Relaxed structures: P42/mnm RuO2(110) on Fm-3m LaTe(100)

2 cells of RuO2(110) on 2 of LaTe(100), with [1-10] along [001]; the film is strained by +4.0% and +2.3% in the plane and −1.4% along its normal. The learned potential PET-MAD placed the film on the substrate, for up to three pairs of terminations. DFT then relaxed up to 6 Å on each side of the interface, with the rest of the substrate held and the rest of the film rigid, and the same atoms of each slab alone.

The interface (8 La, 32 O, 16 Ru and 8 Te atoms), relaxed in r2SCAN+rVV10:
64
Lattice="4.5725 4.5725 0 -4.5725 4.5725 0 0 0 38.4" pbc="T T F"
Te -4.557 4.565 7.258
Te 0.015 4.565 7.258
La -2.271 2.28 7.67
La -2.271 6.853 7.67
La -4.565 4.566 10.59
La 0.008 4.566 10.59
Te -2.278 2.281 10.745
Te -2.278 6.853 10.745
Te 0.036 4.593 13.916
Te -0.009 9.121 13.917
La -2.253 2.304 14.007
La -2.292 6.837 14.007
Te -2.022 2.528 17.057
Te -2.505 6.618 17.059
La 0.312 4.862 18.181
La -0.264 8.858 18.185
O 2.31 4.572 19.392
O 0.024 6.858 19.392
O -0.217 4.33 20.472
O -4.308 4.811 20.479
Ru 0.023 2.285 20.717
O -1.958 2.589 20.652
Ru -2.263 4.57 20.717
Ru 1.24 5.788 20.719
O -2.567 6.552 20.653
Ru -1.194 7.926 20.72
O 2.309 4.57 21.868
O 0.023 6.856 21.868
O 0.022 2.28 22.593
O -2.265 4.568 22.593
Ru -1.126 3.419 23.771
Ru 2.307 4.567 23.782
O 0.283 4.83 23.773
Ru -3.403 5.715 23.771
O 2.045 6.591 23.77
Ru 0.021 6.854 23.782
O -2.002 7.116 23.769
O -0.241 8.878 23.776
O 0.022 2.281 24.974
O -2.264 4.567 24.974
O 2.307 4.567 25.701
O 0.02 6.853 25.701
Ru 0.021 2.281 26.907
O -1.999 2.547 26.895
O -0.247 4.3 26.895
Ru -2.265 4.567 26.907
O -4.285 4.833 26.895
Ru 1.164 5.71 26.887
O -2.533 6.586 26.895
Ru -1.122 7.996 26.887
O 2.308 4.569 28.068
O 0.022 6.855 28.068
O 0.021 2.281 28.829
O -2.266 4.567 28.829
Ru 2.309 4.569 29.929
Ru 0.022 6.855 29.929
Ru -1.123 3.428 30.097
O 0.307 4.855 30.067
Ru -3.409 5.715 30.097
O 2.022 6.569 30.07
O -1.979 7.141 30.067
O -0.264 8.855 30.07
O 0.02 2.287 31.135
O -2.266 4.573 31.135

The strained slab of P42/mnm RuO2(110) alone (32 O and 16 Ru atoms), relaxed in r2SCAN+rVV10:
48
Lattice="4.5725 4.5725 0 -4.5725 4.5725 0 0 0 25.6" pbc="T T F"
O 2.31 4.567 7.017
O 0.024 6.854 7.017
Ru 1.167 5.711 8.046
Ru -1.119 7.997 8.046
O -1.979 2.563 8.102
O -0.257 4.284 8.102
O -4.265 4.849 8.102
O -2.544 6.57 8.103
Ru 0.025 2.28 8.232
Ru -2.261 4.566 8.232
O 2.309 4.567 9.324
O 0.023 6.853 9.324
O 0.024 2.279 10.081
O -2.263 4.565 10.081
Ru 2.31 4.565 11.232
O 0.288 4.83 11.236
O 2.045 6.587 11.236
Ru 0.023 6.852 11.232
O -1.998 7.116 11.236
O -0.241 8.873 11.236
Ru -1.119 3.422 11.254
Ru -3.405 5.708 11.254
O 0.024 2.278 12.437
O -2.263 4.565 12.437
O 2.308 4.564 13.164
O 0.022 6.85 13.164
Ru 0.023 2.278 14.37
O -1.997 2.544 14.357
O -0.245 4.297 14.357
Ru -2.264 4.564 14.37
O -4.283 4.83 14.357
Ru 1.166 5.707 14.35
O -2.531 6.583 14.357
Ru -1.12 7.993 14.35
O 2.31 4.566 15.531
O 0.023 6.852 15.531
O 0.022 2.278 16.292
O -2.264 4.564 16.292
Ru 2.31 4.566 17.392
Ru 0.024 6.852 17.392
O 0.309 4.852 17.53
O 2.024 6.566 17.533
O -1.977 7.139 17.53
O -0.262 8.852 17.533
Ru -1.121 3.425 17.56
Ru -3.407 5.712 17.56
O 0.022 2.284 18.598
O -2.264 4.57 18.598
